Relaxed surfaces of TaNb4C5 (I4/m)

Miller indices refer to the conventional cell with roughly a = 7.1 Å, c = 4.5 Å. A slab's termination, or an adsorbate's site, needn't be the most stable one. Unless it was free, the lattice is the bulk crystal's, which may come from another functional.

A (001) slab (25 C, 20 Nb and 5 Ta atoms), relaxed in r2SCAN:
50
Lattice="7.0767 0 0 0 7.0767 0 0 0 23.8641" pbc="T T F"
C 0 0 7.434
C 2.835 1.431 7.396
C 5.646 2.835 7.396
C 1.431 4.242 7.396
C 4.242 5.646 7.396
Nb 4.95 0.714 7.581
Nb 0.714 2.126 7.581
Ta 3.538 3.538 7.592
Nb 6.363 4.95 7.581
Nb 2.126 6.363 7.581
Ta 0 0 9.709
C 4.969 0.704 9.683
Nb 2.834 1.409 9.695
C 0.704 2.108 9.683
Nb 5.667 2.834 9.695
C 3.538 3.538 9.683
Nb 1.409 4.243 9.695
C 6.373 4.969 9.683
Nb 4.243 5.667 9.695
C 2.108 6.373 9.683
C 0 0 11.932
Nb 4.951 0.703 11.932
C 2.839 1.433 11.932
Nb 0.703 2.125 11.932
C 5.644 2.839 11.932
Ta 3.538 3.538 11.932
C 1.433 4.237 11.932
Nb 6.373 4.951 11.932
C 4.237 5.644 11.932
Nb 2.125 6.373 11.932
Ta 0 0 14.155
C 4.969 0.704 14.182
Nb 2.834 1.409 14.169
C 0.704 2.108 14.182
Nb 5.667 2.834 14.169
C 3.538 3.538 14.181
Nb 1.409 4.243 14.169
C 6.373 4.969 14.182
Nb 4.243 5.667 14.169
C 2.108 6.373 14.182
Nb 4.95 0.714 16.283
Nb 0.714 2.126 16.283
Ta 3.538 3.538 16.272
Nb 6.363 4.95 16.283
Nb 2.126 6.363 16.283
C 0 0 16.43
C 2.835 1.431 16.468
C 5.646 2.835 16.468
C 1.431 4.242 16.468
C 4.242 5.646 16.468

A (310) slab (25 C, 20 Nb and 5 Ta atoms), relaxed in r2SCAN:
50
Lattice="4.482 0 0 2.241 11.1893 0 0 0 23.8847" pbc="T T F"
C 4.482 0.019 7.404
C 2.241 2.239 7.414
C 4.482 4.456 7.409
C 2.241 6.712 7.403
C 4.482 8.954 7.444
Nb 2.241 0.008 7.595
Ta 4.482 2.239 7.6
Nb 2.241 4.471 7.599
Nb 4.482 6.706 7.588
Nb 2.241 8.954 7.593
Nb 2.241 2.231 9.712
C 4.482 2.24 9.676
C 2.241 4.477 9.71
Nb 4.482 4.492 9.707
Nb 2.241 6.714 9.702
C 4.482 6.73 9.69
C 2.241 8.949 9.694
Ta 4.482 8.949 9.71
Nb 2.241 11.182 9.72
C 4.482 11.171 9.695
Nb 2.241 0.008 11.946
Nb 4.482 2.243 11.937
C 2.241 2.256 11.945
Ta 2.241 4.476 11.942
C 4.482 4.476 11.942
C 2.241 6.696 11.94
Nb 4.482 6.708 11.948
Nb 2.241 8.943 11.939
C 4.482 8.948 11.927
C 4.482 0.003 11.957
Ta 0 0.002 14.175
C 2.241 0.002 14.191
Nb 2.241 2.237 14.182
C 4.482 2.221 14.195
C 2.241 4.475 14.175
Nb 4.482 4.46 14.178
Nb 2.241 6.721 14.173
C 4.482 6.712 14.209
C 2.241 8.97 14.19
Nb 4.482 8.958 14.165
Nb 4.482 2.245 16.297
Nb 2.241 4.48 16.285
Ta 4.482 6.713 16.285
Nb 2.241 8.943 16.29
Nb 4.482 11.187 16.292
C 2.241 11.187 16.441
C 2.241 2.24 16.481
C 4.482 4.496 16.475
C 2.241 6.713 16.471
C 4.482 8.932 16.481
